Relaxed point defects in MgZr4N5 (I4/m)

Each is one defect in a periodic cell, named by the atoms that it adds and removes. Nearby atoms may have rearranged, and its site needn't be the most stable one. Unless it was free, the lattice is the bulk crystal's, which may come from another functional.

One interstitial S atom (Mg8N40SZr32), relaxed in r2SCAN with the lattice free:
81
Lattice="-7.2793 7.2658 0 -0.0061 -7.272 -9.0827 -14.5831 -14.5561 -18.1654" pbc="T T T"
N -16.042 -17.552 -24.979
Zr -19.732 -13.846 -24.958
N -16.794 -15.32 -22.776
N -13.908 -16.778 -22.707
Mg -14.62 -14.609 -22.727
Zr -17.486 -13.162 -22.722
Zr -20.43 -11.746 -22.715
N -18.254 -10.973 -22.72
Mg -18.262 -10.969 -20.59
N -11.734 -16.058 -20.461
N -14.625 -14.61 -20.465
Zr -12.447 -13.84 -20.467
Zr -15.367 -12.458 -20.456
Zr -21.177 -9.517 -20.47
N -17.539 -13.16 -20.45
N -16.036 -10.28 -20.445
N -12.506 -13.849 -18.171
Zr -10.227 -12.997 -18.171
N -15.323 -12.468 -18.171
Zr -13.078 -11.716 -18.171
N -10.985 -10.928 -18.171
Zr -15.797 -10.252 -18.171
N -13.797 -9.48 -18.171
N -17.181 -8.687 -18.171
Zr -19.27 -8.623 -18.171
N -16.327 -7.574 -18.171
Zr -16.771 -8.094 -16.001
Zr -8.089 -12.44 -15.866
N -13.135 -11.657 -15.891
Mg -10.963 -10.957 -15.856
N -8.811 -10.281 -15.885
Zr -13.822 -9.486 -15.867
N -11.643 -8.804 -15.888
N -14.57 -7.332 -15.852
Zr -12.422 -6.573 -15.876
N -17.555 -5.861 -15.903
Zr -8.786 -10.195 -13.617
N -6.616 -9.5 -13.635
Zr -11.736 -8.782 -13.616
N -9.502 -8.042 -13.566
Mg -7.329 -7.331 -13.615
N -12.429 -6.628 -13.625
Zr -10.194 -5.884 -13.62
N -15.308 -5.164 -13.622
Zr -13.139 -4.468 -13.627
N -10.962 -3.695 -13.622
N -4.358 -8.798 -11.371
N -7.284 -7.326 -11.407
Zr -5.137 -6.567 -11.383
N -10.27 -5.855 -11.357
Zr -8.083 -5.168 -11.393
N -13.129 -4.385 -11.368
Mg -10.957 -3.685 -11.403
N -8.805 -3.009 -11.374
Zr -13.816 -2.214 -11.392
Zr -9.486 -8.088 -11.258
N -5.127 -6.615 -9.088
Zr -2.865 -6.066 -9.088
N -8.075 -5.113 -9.088
Zr -6.054 -4.518 -9.088
S -3.698 -3.725 -9.088
Zr -8.827 -2.924 -9.088
N -6.684 -2.249 -9.088
Zr -11.686 -1.569 -9.088
N -9.446 -0.808 -9.088
Mg -14.382 -0.069 -9.088
Mg -7.364 -0.036 -9.088
Zr -0.79 -5.174 -6.803
N -5.877 -4.401 -6.808
Zr -6.6 -2.233 -6.789
N -4.436 -1.508 -6.798
Zr -9.49 -0.825 -6.779
N -7.327 -0.06 -6.794
N -10.241 1.39 -6.81
Mg -3.685 -3.685 -6.669
Zr -1.494 -2.917 -4.56
Zr -4.445 -1.504 -4.56
N -5.138 0.651 -4.552
N -8.017 2.114 -4.555
Zr -2.205 -0.819 -2.315
N -5.87 2.871 -2.286
